Relaxed structures: Fm-3m Li2Te(110) on P42/mnm SnO2(110)

2 cells of Li2Te(110) on 3 of SnO2(110), with [001] along [1-10]; the film is strained by +4.9% and +3.6% in the plane and −1.8% along its normal. The learned potential PET-MAD placed the film on the substrate, for up to three pairs of terminations. DFT then relaxed up to 6 Å on each side of the interface, with the rest of the substrate held and the rest of the film rigid, and the same atoms of each slab alone.

The interface (32 Li, 72 O, 36 Sn and 16 Te atoms), relaxed in r2SCAN+rVV10:
156
Lattice="0 6.7203 0 -9.6145 0 0 0 0 50.4" pbc="T T F"
O -6.411 0 6.99
O -3.206 0 6.99
O -0.001 0 6.99
O -8.012 2.111 8.163
O -4.807 2.111 8.163
O -1.602 2.111 8.163
O -8.013 4.6 8.161
O -4.808 4.6 8.161
O -1.603 4.6 8.161
Sn -8.012 6.716 8.156
Sn -4.808 6.716 8.156
Sn -1.603 6.716 8.156
Sn -6.411 3.356 8.426
Sn -3.206 3.356 8.426
Sn -0.001 3.356 8.426
O -9.613 6.716 9.603
O -6.408 6.716 9.603
O -3.203 6.716 9.603
O -6.41 3.359 10.419
O -3.205 3.359 10.419
O -0.001 3.359 10.419
Sn -6.41 6.718 11.65
Sn -3.205 6.718 11.65
Sn 0 6.718 11.65
O -8.012 1.313 11.696
O -4.807 1.313 11.696
O -1.602 1.313 11.696
Sn -8.012 3.358 11.739
Sn -4.808 3.358 11.739
Sn -1.603 3.358 11.739
O -8.012 5.403 11.698
O -4.807 5.403 11.698
O -1.603 5.403 11.698
O -6.41 3.36 12.995
O -3.205 3.36 12.995
O 0 3.36 12.995
O -6.41 0 13.743
O -3.205 0 13.743
O 0 0 13.743
Sn -8.012 0 15.05
Sn -4.807 0 15.05
Sn -1.602 0 15.05
O -8.012 2.054 15.05
O -4.807 2.054 15.05
O -1.602 2.054 15.05
Sn -6.41 3.36 15.05
Sn -3.205 3.36 15.05
Sn 0 3.36 15.05
O -8.012 4.666 15.05
O -4.807 4.666 15.05
O -1.602 4.666 15.05
O -6.41 0 16.356
O -3.205 0 16.356
O 0 0 16.356
O -6.41 3.36 17.104
O -3.205 3.36 17.104
O 0 3.36 17.104
Sn -6.41 0 18.41
Sn -3.205 0 18.41
Sn 0 0 18.41
O -8.012 1.306 18.41
O -4.807 1.306 18.41
O -1.602 1.306 18.41
Sn -8.012 3.36 18.41
Sn -4.807 3.36 18.41
Sn -1.602 3.36 18.41
O -8.012 5.414 18.41
O -4.807 5.414 18.41
O -1.602 5.414 18.41
O -6.41 3.36 19.716
O -3.205 3.36 19.716
O 0 3.36 19.716
O -6.41 0 20.464
O -3.205 0 20.464
O 0 0 20.464
Sn -4.806 0.001 21.736
Sn 0.001 3.362 21.748
Sn -8.029 0.001 21.773
Sn -1.586 0.001 21.775
O -8.014 2.051 21.76
O -4.807 2.053 21.757
O -1.6 2.051 21.76
Sn -6.408 3.362 21.78
Sn -3.207 3.362 21.778
O -8.013 4.672 21.754
O -4.807 4.669 21.754
O -1.601 4.672 21.755
O -3.191 0 23.041
O -6.422 6.72 23.036
O 0 6.718 23.166
O -9.613 3.372 23.767
O -6.42 3.371 23.824
O -3.194 3.37 23.822
O -4.808 1.339 24.937
O -4.808 5.4 24.946
Sn -6.369 0.01 25.043
Sn -3.245 0.01 25.052
Sn -8.032 3.366 25.115
Sn -1.581 3.367 25.108
O -7.941 1.296 25.245
Sn -4.806 3.369 25.2
Sn -9.613 0.008 25.283
O -1.671 1.296 25.255
O -7.936 5.439 25.273
O -1.676 5.44 25.281
O -0.002 3.37 26.37
O -6.445 3.367 26.474
O -3.164 3.367 26.471
Li -2.489 1.962 27.64
Li -7.121 4.796 27.625
Li -2.453 4.794 27.611
Li -7.076 1.961 27.658
Te -4.785 0.017 27.84
Te -9.591 0.027 28.071
Li -4.779 1.795 30.107
Li -9.592 1.864 30.093
Te -7.163 3.388 30.091
Te -2.401 3.388 30.086
Li -9.593 4.914 30.094
Li -4.78 4.976 30.102
Te -9.589 0.027 32.297
Te -4.781 0.027 32.297
Li -7.185 1.683 32.296
Li -2.378 1.683 32.296
Li -7.186 5.092 32.296
Li -2.379 5.092 32.296
Li -9.59 1.732 34.547
Li -4.783 1.732 34.547
Te -7.185 3.387 34.547
Te -2.378 3.387 34.547
Li -9.589 5.043 34.547
Li -4.782 5.043 34.547
Te -9.589 0.027 36.798
Te -4.781 0.027 36.798
Li -7.185 1.683 36.798
Li -2.378 1.683 36.798
Li -7.186 5.092 36.797
Li -2.379 5.092 36.797
Li -9.59 1.732 39.048
Li -4.783 1.732 39.048
Te -7.185 3.387 39.049
Te -2.378 3.387 39.049
Li -9.589 5.043 39.048
Li -4.782 5.043 39.048
Te -9.585 0.028 41.324
Te -4.778 0.028 41.324
Li -7.183 1.696 41.297
Li -2.376 1.696 41.297
Li -7.183 5.081 41.299
Li -2.376 5.081 41.299
Li -9.578 1.97 43.307
Li -4.771 1.97 43.307
Li -9.581 4.804 43.303
Li -4.774 4.804 43.303
Te -7.176 3.388 43.486
Te -2.368 3.388 43.486

The strained slab of Fm-3m Li2Te(110) alone (32 Li and 16 Te atoms), relaxed in r2SCAN+rVV10:
48
Lattice="0 6.7203 0 -9.6145 0 0 0 0 28.8" pbc="T T F"
Te -9.58 0.041 6.587
Te -4.773 0.041 6.587
Li -7.179 1.456 6.77
Li -2.371 1.456 6.77
Li -7.176 5.342 6.765
Li -2.369 5.342 6.765
Te -7.184 3.401 8.749
Te -2.377 3.401 8.749
Li -9.586 1.734 8.774
Li -4.779 1.734 8.774
Li -9.588 5.07 8.775
Li -4.78 5.07 8.775
Te -9.591 0.04 11.024
Te -4.783 0.04 11.024
Li -7.187 1.696 11.024
Li -2.38 1.696 11.024
Li -7.188 5.105 11.023
Li -2.381 5.105 11.023
Li -9.592 1.745 13.274
Li -4.784 1.745 13.274
Te -7.187 3.4 13.275
Te -2.38 3.4 13.275
Li -9.591 5.056 13.274
Li -4.784 5.056 13.274
Te -9.591 0.04 15.525
Te -4.783 0.04 15.525
Li -7.187 1.696 15.525
Li -2.38 1.696 15.525
Li -7.188 5.105 15.525
Li -2.381 5.105 15.525
Li -9.592 1.745 17.776
Li -4.784 1.745 17.776
Te -7.187 3.4 17.776
Te -2.38 3.4 17.776
Li -9.591 5.056 17.776
Li -4.784 5.056 17.776
Li -7.185 1.709 20.024
Li -2.377 1.709 20.024
Li -7.185 5.094 20.027
Li -2.378 5.094 20.027
Te -9.587 0.041 20.051
Te -4.779 0.041 20.051
Li -9.58 1.983 22.034
Li -4.773 1.983 22.034
Li -9.583 4.817 22.03
Li -4.776 4.817 22.03
Te -7.177 3.401 22.213
Te -2.37 3.401 22.213
